Relaxed structures: Pnma Cd2GeAs4(100) on P63mc ZnS(10-10) [4H polytype]

1 cell of Cd2GeAs4(100) on 2 of ZnS(10-10), with [010] along [1-210]; the film is strained by +2.4% and −2.4% in the plane and +0.5% along its normal. The learned potential PET-MAD placed the film on the substrate, for up to three pairs of terminations. DFT then relaxed up to 6 Å on each side of the interface, with the rest of the substrate held and the rest of the film rigid, and the same atoms of each slab alone.

The strained slab of Pnma Cd2GeAs4(100) alone (56 As, 28 Cd and 14 Ge atoms), relaxed in r2SCAN+rVV10:
98
Lattice="7.5918 0 0 0 12.425 0 0 0 38.4" pbc="T T F"
As 4.08 6.352 7.211
Ge 0.283 0.746 7.395
As 4.079 0.723 7.476
As 2.091 9.957 7.917
As 6.067 9.956 7.917
Cd 2.562 4.399 8.18
Cd 5.597 4.399 8.181
As 2.2 1.84 8.599
As 5.958 1.84 8.598
Ge 4.079 11.075 8.872
As 0.284 5.577 9.006
Cd 2.343 7.48 8.958
Cd 5.817 7.479 8.959
As 0.283 11.038 9.064
As 4.081 4.986 11.137
Cd 2.364 1.339 11.22
Cd 5.793 1.341 11.219
As 4.081 11.676 11.245
Ge 0.285 4.947 11.321
As 2.09 8.137 11.603
As 6.075 8.134 11.604
As 2.273 3.794 12.243
As 5.889 3.794 12.245
Ge 4.081 7.01 12.536
As 0.281 0.216 12.598
Cd 2.019 10.588 12.624
Cd 6.141 10.583 12.623
As 0.289 6.932 12.76
As 4.083 0.724 14.735
Cd 2.345 4.375 14.868
Cd 5.82 4.381 14.869
As 4.08 6.429 14.896
Ge 0.284 0.799 14.957
As 2.093 10.013 15.249
As 6.068 10.009 15.249
As 2.273 1.933 15.879
As 5.891 1.94 15.877
As 0.288 5.516 16.237
Ge 4.082 11.149 16.166
Cd 2.021 7.573 16.262
Cd 6.142 7.571 16.263
As 0.282 11.226 16.387
As 4.081 5.01 18.378
Cd 2.344 1.352 18.502
Cd 5.814 1.356 18.498
As 4.082 11.726 18.529
Ge 0.286 4.934 18.6
As 2.094 8.146 18.887
As 6.071 8.142 18.889
As 2.273 3.794 19.512
As 5.889 3.794 19.513
Ge 4.081 7.01 19.805
As 0.281 0.216 19.867
Cd 2.019 10.588 19.893
Cd 6.141 10.583 19.892
As 0.289 6.932 20.029
As 4.083 0.724 22.003
Cd 2.345 4.375 22.137
Cd 5.82 4.381 22.138
Ge 0.284 0.799 22.226
As 4.08 6.429 22.165
As 2.093 10.013 22.518
As 6.068 10.009 22.517
As 2.273 1.933 23.148
As 5.891 1.94 23.146
Ge 4.082 11.149 23.435
As 0.288 5.516 23.506
Cd 2.021 7.573 23.531
Cd 6.142 7.571 23.532
As 0.282 11.226 23.656
As 4.081 5.01 25.647
Cd 2.344 1.352 25.771
Cd 5.814 1.356 25.767
As 4.082 11.726 25.798
Ge 0.286 4.934 25.869
As 2.094 8.146 26.156
As 6.071 8.142 26.157
As 2.262 3.803 26.787
As 5.902 3.803 26.788
Ge 4.082 6.984 27.075
As 0.282 0.264 27.16
Cd 2.017 10.615 27.197
Cd 6.139 10.612 27.197
As 0.289 6.95 27.258
As 4.076 0.8 29.34
As 4.078 6.324 29.38
Cd 2.093 4.375 29.453
Cd 6.063 4.372 29.456
Ge 0.281 0.883 29.552
As 2.183 10.082 29.775
As 5.972 10.082 29.775
Cd 1.821 7.528 30.242
Cd 6.333 7.529 30.244
As 2.264 1.94 30.526
As 5.894 1.938 30.53
As 0.282 11.197 30.839
Ge 4.079 11.261 30.993
As 0.285 5.56 31.105
